Relaxed structures from a DFT study of the reaction OH* + CF3COOH → O2CCF3* + H2O (surface group's replacement) on hydroxylated wurtzite ZnO(0001), with 5.6 bridging OH per nm²

They can include metastable forms and reference structures, such as a clean host or a free molecule. Learned potentials proposed many of the starting structures, and made any amorphous part.

A slab (C2F3H11O55Zn48), relaxed in r2SCAN+rVV10 with the first 54 atoms held:
119
Lattice="11.174 0 0 -5.587 9.677 0 0 0 30" pbc="T T F"
H 0.863 1.576 6
H 6.45 1.576 6
H 0.863 4.802 6
H 6.45 4.801 6
H 0.863 8.027 6
H 6.45 8.027 6
O 0.86 1.577 6.964
O 6.447 1.577 6.964
O 3.672 3.197 6.997
O 9.259 3.197 6.997
O 0.86 4.803 6.964
O 6.447 4.803 6.964
O -1.915 6.423 6.997
O 3.672 6.423 6.997
O 0.86 8.028 6.964
O 6.447 8.029 6.964
O -1.915 9.648 6.997
O 3.672 9.649 6.997
Zn 4.475 1.585 7.592
Zn 10.062 1.585 7.592
Zn 1.898 3.19 7.625
Zn 7.486 3.19 7.625
Zn -1.112 4.81 7.592
Zn 4.475 4.81 7.592
Zn -3.689 6.416 7.625
Zn 1.899 6.416 7.625
Zn -1.112 8.036 7.592
Zn 4.475 8.036 7.592
Zn -3.689 9.642 7.625
Zn 1.898 9.642 7.625
O 4.606 1.587 9.586
O 10.193 1.587 9.586
O 1.751 3.179 9.559
O 7.339 3.179 9.559
O -0.981 4.812 9.586
O 4.606 4.812 9.586
O 1.752 6.405 9.559
O 7.339 6.405 9.559
O -0.981 8.038 9.586
O 4.606 8.038 9.586
O -3.836 9.63 9.559
O 1.751 9.63 9.559
Zn 3.638 3.2 10.166
Zn 9.225 3.2 10.166
Zn -1.949 6.425 10.166
Zn 3.638 6.425 10.166
Zn -1.949 9.651 10.166
Zn 3.638 9.651 10.166
Zn 0.864 1.565 10.272
Zn 6.451 1.565 10.272
Zn 0.864 4.791 10.272
Zn 6.451 4.79 10.272
Zn 0.864 8.016 10.272
Zn 6.451 8.016 10.272
O 3.585 3.174 12.129
O 9.182 3.209 12.135
O -2.007 6.405 12.134
O 3.577 6.413 12.128
O -1.992 9.619 12.137
O 3.602 9.653 12.118
O 0.902 1.57 12.227
O 6.47 1.6 12.224
O 0.886 4.8 12.24
O 6.452 4.787 12.218
O 0.885 8.036 12.241
O 6.461 8.049 12.218
Zn 4.556 1.565 12.691
Zn 10.16 1.591 12.673
Zn -1.022 4.809 12.731
Zn 4.543 4.796 12.688
Zn -1.033 8.008 12.708
Zn 4.551 8.027 12.682
Zn 7.332 6.416 12.898
Zn 1.799 9.672 12.901
Zn 1.786 3.182 12.957
Zn 7.379 3.203 12.961
Zn 1.78 6.414 12.957
Zn -3.796 9.638 12.971
O 4.546 1.516 14.621
O 10.152 1.592 14.593
O 4.488 4.778 14.612
O 4.499 8.018 14.604
O -1.022 4.833 14.676
O -1.025 7.93 14.656
O 7.428 0.05 14.9
O 7.271 6.416 14.869
O 1.813 3.171 14.963
O 7.408 3.224 14.962
O 1.767 6.449 14.979
O -3.757 9.618 14.974
Zn 3.725 3.139 15.317
Zn 9.32 3.186 15.344
Zn -2.02 6.378 15.265
Zn 3.699 6.403 15.334
Zn -1.843 9.573 15.346
Zn 3.747 9.661 15.297
Zn 0.779 8.127 15.412
Zn 0.696 1.55 15.588
Zn 6.29 1.606 15.559
Zn 0.726 4.754 15.587
Zn 6.233 4.805 15.567
Zn 6.24 8.017 15.57
O -0.302 3.111 16.7
O 5.298 3.138 16.684
O 5.262 6.386 16.694
O -0.216 9.51 16.671
O 5.297 9.611 16.682
O -1.857 6.411 17.29
O 0.357 5.937 17.352
H 5.184 3.118 17.638
H 5.155 6.373 17.648
H -0.282 9.41 17.626
H 5.184 9.594 17.636
H -0.382 3.159 17.656
C -0.734 6.304 17.83
C -0.671 6.736 19.319
F -0.011 7.917 19.417
F -1.876 6.908 19.864
F -0.005 5.843 20.062

A slab (C2F3H11O55Zn48), relaxed in r2SCAN+rVV10 with the first 54 atoms held:
119
Lattice="11.174 0 0 -5.587 9.677 0 0 0 30" pbc="T T F"
H 0.863 1.576 6
H 6.45 1.576 6
H 0.863 4.802 6
H 6.45 4.801 6
H 0.863 8.027 6
H 6.45 8.027 6
O 0.86 1.577 6.964
O 6.447 1.577 6.964
O 3.672 3.197 6.997
O 9.259 3.197 6.997
O 0.86 4.803 6.964
O 6.447 4.803 6.964
O -1.915 6.423 6.997
O 3.672 6.423 6.997
O 0.86 8.028 6.964
O 6.447 8.029 6.964
O -1.915 9.648 6.997
O 3.672 9.649 6.997
Zn 4.475 1.585 7.592
Zn 10.062 1.585 7.592
Zn 1.898 3.19 7.625
Zn 7.486 3.19 7.625
Zn -1.112 4.81 7.592
Zn 4.475 4.81 7.592
Zn -3.689 6.416 7.625
Zn 1.899 6.416 7.625
Zn -1.112 8.036 7.592
Zn 4.475 8.036 7.592
Zn -3.689 9.642 7.625
Zn 1.898 9.642 7.625
O 4.606 1.587 9.586
O 10.193 1.587 9.586
O 1.751 3.179 9.559
O 7.339 3.179 9.559
O -0.981 4.812 9.586
O 4.606 4.812 9.586
O 1.752 6.405 9.559
O 7.339 6.405 9.559
O -0.981 8.038 9.586
O 4.606 8.038 9.586
O -3.836 9.63 9.559
O 1.751 9.63 9.559
Zn 3.638 3.2 10.166
Zn 9.225 3.2 10.166
Zn -1.949 6.425 10.166
Zn 3.638 6.425 10.166
Zn -1.949 9.651 10.166
Zn 3.638 9.651 10.166
Zn 0.864 1.565 10.272
Zn 6.451 1.565 10.272
Zn 0.864 4.791 10.272
Zn 6.451 4.79 10.272
Zn 0.864 8.016 10.272
Zn 6.451 8.016 10.272
O 3.584 3.175 12.129
O 9.181 3.209 12.134
O -2.006 6.405 12.136
O 3.578 6.413 12.127
O -1.992 9.619 12.138
O 3.603 9.652 12.117
O 0.903 1.568 12.227
O 6.468 1.601 12.224
O 0.885 4.798 12.239
O 6.453 4.788 12.219
O 0.884 8.037 12.241
O 6.463 8.047 12.219
Zn 4.554 1.565 12.691
Zn 10.16 1.592 12.67
Zn -1.022 4.809 12.733
Zn 4.543 4.795 12.687
Zn -1.034 8.009 12.711
Zn 4.552 8.027 12.681
Zn 7.333 6.416 12.903
Zn 1.799 9.674 12.896
Zn 1.785 3.181 12.958
Zn 7.379 3.203 12.962
Zn 1.78 6.412 12.952
Zn -3.796 9.637 12.974
O 4.542 1.517 14.621
O 10.151 1.593 14.589
O 4.487 4.777 14.612
O 4.501 8.017 14.602
O -1.022 4.832 14.678
O -1.023 7.932 14.661
O 7.429 0.054 14.895
O 7.276 6.414 14.878
O 1.81 3.168 14.966
O 7.406 3.224 14.963
O 1.767 6.451 14.969
O -3.759 9.616 14.977
Zn 3.722 3.14 15.318
Zn 9.318 3.185 15.347
Zn -2.016 6.376 15.271
Zn 3.696 6.404 15.331
Zn 3.747 9.661 15.292
Zn 0.787 8.132 15.394
Zn -1.844 9.574 15.351
Zn 0.691 1.547 15.591
Zn 6.286 1.607 15.558
Zn 0.726 4.748 15.591
Zn 6.231 4.804 15.568
Zn 6.238 8.015 15.576
O -0.314 3.097 16.702
O 5.293 3.14 16.686
O 5.257 6.386 16.692
O -0.215 9.52 16.673
O 5.289 9.609 16.68
O -1.772 6.455 17.29
O 0.425 5.903 17.351
H 5.181 3.125 17.64
H 5.142 6.377 17.646
H -0.301 9.483 17.631
H 5.164 9.607 17.632
H -0.402 3.163 17.656
C -0.631 6.394 17.797
C -0.508 7.009 19.217
F 0.692 7.579 19.407
F -1.436 7.949 19.446
F -0.658 6.049 20.148

A slab (C2F3H11O55Zn48), relaxed in r2SCAN+rVV10 with the first 54 atoms held:
119
Lattice="11.174 0 0 -5.587 9.677 0 0 0 30" pbc="T T F"
H 0.863 1.576 6
H 6.45 1.576 6
H 0.863 4.802 6
H 6.45 4.801 6
H 0.863 8.027 6
H 6.45 8.027 6
O 0.86 1.577 6.964
O 6.447 1.577 6.964
O 3.672 3.197 6.997
O 9.259 3.197 6.997
O 0.86 4.803 6.964
O 6.447 4.803 6.964
O -1.915 6.423 6.997
O 3.672 6.423 6.997
O 0.86 8.028 6.964
O 6.447 8.029 6.964
O -1.915 9.648 6.997
O 3.672 9.649 6.997
Zn 4.475 1.585 7.592
Zn 10.062 1.585 7.592
Zn 1.898 3.19 7.625
Zn 7.486 3.19 7.625
Zn -1.112 4.81 7.592
Zn 4.475 4.81 7.592
Zn -3.689 6.416 7.625
Zn 1.899 6.416 7.625
Zn -1.112 8.036 7.592
Zn 4.475 8.036 7.592
Zn -3.689 9.642 7.625
Zn 1.898 9.642 7.625
O 4.606 1.587 9.586
O 10.193 1.587 9.586
O 1.751 3.179 9.559
O 7.339 3.179 9.559
O -0.981 4.812 9.586
O 4.606 4.812 9.586
O 1.752 6.405 9.559
O 7.339 6.405 9.559
O -0.981 8.038 9.586
O 4.606 8.038 9.586
O -3.836 9.63 9.559
O 1.751 9.63 9.559
Zn 3.638 3.2 10.166
Zn 9.225 3.2 10.166
Zn -1.949 6.425 10.166
Zn 3.638 6.425 10.166
Zn -1.949 9.651 10.166
Zn 3.638 9.651 10.166
Zn 0.864 1.565 10.272
Zn 6.451 1.565 10.272
Zn 0.864 4.791 10.272
Zn 6.451 4.79 10.272
Zn 0.864 8.016 10.272
Zn 6.451 8.016 10.272
O 3.597 3.183 12.12
O 9.181 3.218 12.138
O -2.007 6.43 12.133
O 3.581 6.423 12.127
O -1.991 9.627 12.135
O 3.588 9.663 12.128
O 0.885 1.552 12.226
O 6.486 1.583 12.227
O 0.882 4.79 12.24
O 6.461 4.778 12.218
O 0.885 8.027 12.239
O 6.455 8.041 12.217
Zn 4.569 1.569 12.675
Zn 10.145 1.597 12.689
Zn -1.034 4.829 12.712
Zn 4.551 4.807 12.682
Zn -1.024 8.025 12.732
Zn 4.547 8.042 12.686
Zn 1.794 3.159 12.912
Zn 1.782 6.411 12.949
Zn 7.332 6.411 12.898
Zn 1.787 9.649 12.948
Zn 7.377 3.19 12.973
Zn -3.793 9.625 12.963
O 4.558 1.559 14.596
O 10.136 1.644 14.619
O 4.498 4.809 14.603
O 4.495 8.057 14.611
O -1.03 4.902 14.66
O -1.024 7.992 14.678
O 1.83 3.117 14.914
O 7.269 6.411 14.867
O 7.412 3.21 14.977
O 1.777 6.386 14.966
O -3.763 9.606 14.964
O 1.818 9.664 14.953
Zn 9.315 0.018 15.311
Zn 3.738 3.169 15.298
Zn -1.847 3.258 15.346
Zn -2.024 6.446 15.278
Zn 3.706 6.43 15.326
Zn -1.85 9.638 15.35
Zn 0.767 4.727 15.441
Zn 0.704 1.551 15.558
Zn 6.278 1.598 15.588
Zn 6.236 4.811 15.572
Zn 6.239 8.025 15.568
Zn 0.74 8.072 15.552
O 5.299 0.024 16.7
O 10.883 0.024 16.681
O 5.287 3.213 16.683
O -0.234 3.329 16.684
O 5.265 6.445 16.69
O -1.927 6.544 17.311
O 0.316 6.81 17.273
H 10.761 0.055 17.633
H 5.164 3.217 17.636
H -0.321 3.421 17.638
H 5.159 6.46 17.645
H -0.361 9.673 17.658
C -0.801 6.721 17.823
C -0.773 6.881 19.365
F -0.438 8.157 19.669
F 0.148 6.079 19.918
F -1.945 6.623 19.945

A slab (C2F3H11O55Zn48), relaxed in r2SCAN+rVV10 with the first 54 atoms held:
119
Lattice="11.174 0 0 -5.587 9.677 0 0 0 30" pbc="T T F"
H 0.863 1.576 6
H 6.45 1.576 6
H 0.863 4.802 6
H 6.45 4.802 6
H 0.863 8.027 6
H 6.45 8.027 6
O 0.86 1.577 6.964
O 6.447 1.577 6.964
O 3.672 3.197 6.997
O 9.259 3.197 6.997
O 0.86 4.803 6.964
O 6.447 4.803 6.964
O -1.915 6.423 6.997
O 3.672 6.423 6.997
O 0.86 8.028 6.964
O 6.447 8.029 6.964
O -1.915 9.648 6.997
O 3.672 9.648 6.997
Zn 4.475 1.585 7.592
Zn 10.062 1.585 7.592
Zn 1.898 3.19 7.626
Zn 7.486 3.19 7.626
Zn -1.112 4.81 7.592
Zn 4.475 4.81 7.592
Zn -3.688 6.416 7.626
Zn 1.898 6.416 7.626
Zn -1.112 8.036 7.592
Zn 4.475 8.036 7.592
Zn -3.688 9.642 7.626
Zn 1.898 9.642 7.626
O 4.606 1.587 9.586
O 10.193 1.587 9.586
O 1.752 3.179 9.559
O 7.339 3.179 9.559
O -0.981 4.812 9.586
O 4.606 4.812 9.586
O 1.752 6.405 9.559
O 7.339 6.405 9.559
O -0.981 8.038 9.586
O 4.606 8.038 9.586
O -3.836 9.63 9.559
O 1.752 9.63 9.559
Zn 3.638 3.2 10.166
Zn 9.225 3.2 10.166
Zn -1.949 6.425 10.166
Zn 3.638 6.425 10.166
Zn -1.949 9.651 10.166
Zn 3.638 9.651 10.166
Zn 0.864 1.565 10.272
Zn 6.451 1.565 10.272
Zn 0.864 4.791 10.272
Zn 6.451 4.79 10.272
Zn 0.864 8.016 10.272
Zn 6.451 8.016 10.272
O 3.602 3.185 12.117
O 9.182 3.217 12.137
O -2.007 6.433 12.134
O 3.577 6.424 12.127
O -1.992 9.627 12.135
O 3.585 9.662 12.128
O 0.882 1.548 12.223
O 6.49 1.582 12.227
O 0.884 4.789 12.24
O 6.463 4.78 12.219
O 0.885 8.028 12.24
O 6.453 8.038 12.219
Zn 4.573 1.569 12.669
Zn 10.143 1.595 12.69
Zn -1.035 4.83 12.707
Zn 4.552 4.81 12.68
Zn -1.023 8.027 12.735
Zn 4.544 8.041 12.687
Zn 1.798 3.153 12.898
Zn 7.334 6.411 12.905
Zn 7.378 3.191 12.973
Zn 1.779 6.414 12.954
Zn -3.795 9.623 12.961
Zn 1.786 9.646 12.955
O 4.564 1.565 14.588
O 10.132 1.641 14.62
O 4.499 4.817 14.601
O 4.489 8.056 14.611
O -1.028 4.906 14.654
O -1.022 8.001 14.681
O 1.84 3.101 14.897
O 7.277 6.416 14.878
O 7.416 3.215 14.976
O 1.765 6.379 14.975
O -3.767 9.606 14.962
O 1.813 9.662 14.962
Zn 9.311 0.018 15.316
Zn 3.745 3.173 15.291
Zn -1.843 3.262 15.346
Zn 3.696 6.431 15.33
Zn -2.014 6.455 15.283
Zn -1.855 9.651 15.344
Zn 0.778 4.701 15.401
Zn 0.7 1.547 15.561
Zn 6.28 1.607 15.587
Zn 6.238 4.817 15.574
Zn 6.233 8.027 15.568
Zn 0.73 8.081 15.581
O 10.884 0.019 16.684
O 5.28 0.06 16.7
O 5.29 3.224 16.68
O -0.218 3.323 16.668
O 5.258 6.448 16.692
O -1.811 6.418 17.307
O 0.393 6.94 17.364
H 10.773 0.044 17.638
H 5.166 3.232 17.632
H -0.318 3.441 17.617
H 5.147 6.462 17.646
H 5.199 0.021 17.656
C -0.69 6.56 17.847
C -0.656 6.141 19.342
F -0.609 4.787 19.427
F -1.749 6.543 19.999
F 0.411 6.617 19.986

A slab (C2F3H11O55Zn48), relaxed in r2SCAN+rVV10 with the first 54 atoms held:
119
Lattice="11.174 0 0 -5.587 9.677 0 0 0 30" pbc="T T F"
H 0.863 1.576 6
H 6.45 1.576 6
H 0.863 4.802 6
H 6.45 4.802 6
H 0.863 8.027 6
H 6.45 8.027 6
O 0.86 1.577 6.964
O 6.447 1.577 6.964
O 3.672 3.197 6.997
O 9.259 3.197 6.997
O 0.86 4.803 6.964
O 6.447 4.803 6.964
O -1.915 6.423 6.997
O 3.672 6.423 6.997
O 0.86 8.028 6.964
O 6.447 8.029 6.964
O -1.915 9.648 6.997
O 3.672 9.648 6.997
Zn 4.475 1.585 7.592
Zn 10.062 1.585 7.592
Zn 1.898 3.19 7.626
Zn 7.486 3.19 7.626
Zn -1.112 4.81 7.592
Zn 4.475 4.81 7.592
Zn -3.688 6.416 7.626
Zn 1.898 6.416 7.626
Zn -1.112 8.036 7.592
Zn 4.475 8.036 7.592
Zn -3.688 9.642 7.626
Zn 1.898 9.642 7.626
O 4.606 1.587 9.586
O 10.193 1.587 9.586
O 1.752 3.179 9.559
O 7.339 3.179 9.559
O -0.981 4.812 9.586
O 4.606 4.812 9.586
O 1.752 6.405 9.559
O 7.339 6.405 9.559
O -0.981 8.038 9.586
O 4.606 8.038 9.586
O -3.836 9.63 9.559
O 1.752 9.63 9.559
Zn 3.638 3.2 10.166
Zn 9.225 3.2 10.166
Zn -1.949 6.425 10.166
Zn 3.638 6.425 10.166
Zn -1.949 9.651 10.166
Zn 3.638 9.651 10.166
Zn 0.864 1.565 10.272
Zn 6.451 1.565 10.272
Zn 0.864 4.791 10.272
Zn 6.451 4.79 10.272
Zn 0.864 8.016 10.272
Zn 6.451 8.016 10.272
O 3.616 3.185 12.126
O 9.191 3.213 12.125
O -2.013 6.412 12.126
O 3.572 6.411 12.147
O -1.997 9.626 12.132
O 3.609 9.667 12.127
O 0.887 1.555 12.226
O 6.472 1.584 12.214
O 6.452 4.789 12.207
O 0.896 8.025 12.249
O 6.448 8.048 12.217
O 0.888 4.798 12.254
Zn 4.565 1.56 12.692
Zn 10.151 1.609 12.715
Zn -1.037 4.817 12.723
Zn 4.562 4.805 12.731
Zn -1.034 8.014 12.686
Zn 4.544 8.033 12.697
Zn 1.81 3.155 12.899
Zn 7.379 3.2 12.937
Zn 7.323 6.413 12.898
Zn 1.804 9.671 12.907
Zn 1.781 6.411 12.976
Zn -3.798 9.626 12.971
O 4.562 1.502 14.619
O 10.138 1.672 14.643
O -1.023 7.946 14.624
O 4.465 8.045 14.624
O 4.536 4.797 14.659
O -1.024 4.882 14.669
O 7.425 0.041 14.909
O 1.871 3.109 14.894
O 7.406 3.195 14.892
O 7.258 6.44 14.853
O -3.762 9.61 14.971
O 1.738 6.411 15.083
Zn 9.333 0.035 15.308
Zn 3.776 3.142 15.315
Zn -2.034 6.431 15.26
Zn -1.888 3.277 15.418
Zn 0.772 4.668 15.406
Zn 3.723 6.406 15.365
Zn 0.755 8.144 15.414
Zn -1.846 9.576 15.35
Zn 6.314 1.626 15.533
Zn 0.71 1.561 15.575
Zn 6.229 8.025 15.566
Zn 6.329 4.792 15.672
O 10.888 0.008 16.686
O 5.325 3.114 16.681
O -0.168 3.295 16.687
O 5.278 6.445 16.727
O -0.249 9.464 16.685
O 8.054 4.583 17.267
O -1.862 6.456 17.295
H 10.765 0.027 17.639
H 5.279 3.077 17.64
H -0.248 3.373 17.643
H -0.395 9.254 17.612
H 5.168 6.471 17.682
C -2.435 5.467 17.813
C -2.213 5.282 19.335
F -1.342 4.262 19.534
F -1.704 6.363 19.929
F 7.822 4.964 19.963

A slab (C2F3H11O55Zn48), relaxed in r2SCAN+rVV10 with the first 54 atoms held:
119
Lattice="11.174 0 0 -5.587 9.677 0 0 0 30" pbc="T T F"
H 0.863 1.576 6
H 6.45 1.576 6
H 0.863 4.802 6
H 6.45 4.801 6
H 0.863 8.027 6
H 6.45 8.027 6
O 0.86 1.577 6.964
O 6.447 1.577 6.964
O 3.672 3.197 6.997
O 9.259 3.197 6.997
O 0.86 4.803 6.964
O 6.447 4.803 6.964
O -1.915 6.423 6.997
O 3.672 6.423 6.997
O 0.86 8.028 6.964
O 6.447 8.029 6.964
O -1.915 9.648 6.997
O 3.672 9.649 6.997
Zn 4.475 1.585 7.592
Zn 10.062 1.585 7.592
Zn 1.898 3.19 7.625
Zn 7.486 3.19 7.625
Zn -1.112 4.81 7.592
Zn 4.475 4.81 7.592
Zn -3.689 6.416 7.625
Zn 1.899 6.416 7.625
Zn -1.112 8.036 7.592
Zn 4.475 8.036 7.592
Zn -3.689 9.642 7.625
Zn 1.898 9.642 7.625
O 4.606 1.587 9.586
O 10.193 1.587 9.586
O 1.751 3.179 9.559
O 7.339 3.179 9.559
O -0.981 4.812 9.586
O 4.606 4.812 9.586
O 1.752 6.405 9.559
O 7.339 6.405 9.559
O -0.981 8.038 9.586
O 4.606 8.038 9.586
O -3.836 9.63 9.559
O 1.751 9.63 9.559
Zn 3.638 3.2 10.166
Zn 9.225 3.2 10.166
Zn -1.949 6.425 10.166
Zn 3.638 6.425 10.166
Zn -1.949 9.651 10.166
Zn 3.638 9.651 10.166
Zn 0.864 1.565 10.272
Zn 6.451 1.565 10.272
Zn 0.864 4.791 10.272
Zn 6.451 4.79 10.272
Zn 0.864 8.016 10.272
Zn 6.451 8.016 10.272
O 3.583 3.176 12.117
O 9.183 3.217 12.143
O 3.583 6.418 12.116
O -1.993 9.619 12.142
O 3.583 9.66 12.117
O 0.892 1.556 12.223
O 6.48 1.595 12.223
O 0.886 4.782 12.23
O 6.454 4.776 12.217
O -1.989 6.418 12.184
O 0.886 8.046 12.23
O 6.455 8.051 12.217
Zn 4.564 1.573 12.679
Zn 10.151 1.586 12.68
Zn -0.999 4.788 12.743
Zn 4.536 4.795 12.675
Zn -1 8.048 12.741
Zn 4.536 8.042 12.674
Zn 1.79 3.162 12.946
Zn 1.775 6.414 12.931
Zn 7.296 6.414 12.867
Zn 1.79 9.666 12.946
Zn 7.378 3.19 12.979
Zn -3.797 9.638 12.979
O 4.551 1.557 14.594
O 10.137 1.597 14.596
O 4.498 4.793 14.592
O 4.496 8.038 14.591
O -0.977 4.851 14.73
O -0.982 7.983 14.726
O 7.41 0.042 14.936
O 1.824 3.113 14.936
O 1.766 6.418 14.893
O 7.287 6.416 14.878
O 7.414 3.231 14.978
Zn -2.009 6.415 14.962
O -3.763 9.602 14.979
Zn 3.725 3.163 15.321
Zn 3.683 6.415 15.282
Zn 3.724 9.667 15.322
Zn 9.32 3.189 15.377
Zn -1.857 9.644 15.376
Zn 0.679 1.541 15.597
Zn 6.267 1.614 15.596
Zn 0.824 4.716 15.588
Zn 6.218 4.804 15.581
Zn 6.217 8.028 15.58
Zn 0.816 8.118 15.585
O 5.264 0.058 16.696
O -0.317 3.098 16.697
O 5.28 3.211 16.685
O 5.265 6.414 16.67
O 5.275 9.614 16.688
O 1.479 5.283 17.474
O 1.436 7.553 17.484
H 5.125 3.223 17.633
H 5.14 6.417 17.623
H -0.335 9.617 17.649
H 5.117 9.589 17.636
H -0.339 3.191 17.652
C 1.767 6.422 17.894
C 2.661 6.438 19.166
F 3.478 7.505 19.191
F 3.437 5.345 19.252
F 1.896 6.484 20.269
